Relaxed structures from a DFT study of a free-standing 0.55 nm diameter [100] nanowire of PtAl (P213); 8 atoms per repeat

They can include metastable forms, forms that only their symmetry keeps from distorting, and reference structures, such as a clean host or a free molecule. Many lattices were held, and may come from another functional.

A wire (4 Al and 4 Pt atoms), relaxed in PBEsol:
8
Lattice="4.8774 0 0 0 15.8 0 0 -7.9 13.6832" pbc="T F F"
Pt 1.245 2.771 5.175
Al 1.297 5.109 5.622
Al 3.687 3.192 5.715
Pt 3.724 5.59 6.187
Al 1.197 2.84 7.625
Pt 3.638 2.253 7.978
Pt 1.147 5.248 8.037
Al 3.575 4.597 8.394

A wire (4 Al and 4 Pt atoms), relaxed in r2SCAN:
8
Lattice="4.8774 0 0 0 15.8 0 0 -7.9 13.6832" pbc="T F F"
Al 3.685 3.358 5.427
Pt 1.242 2.607 5.549
Al 1.245 5.01 5.724
Pt 3.68 5.665 6.124
Pt 3.635 2.234 7.568
Al 1.193 2.891 7.95
Pt 1.197 5.295 8.125
Al 3.632 4.54 8.265
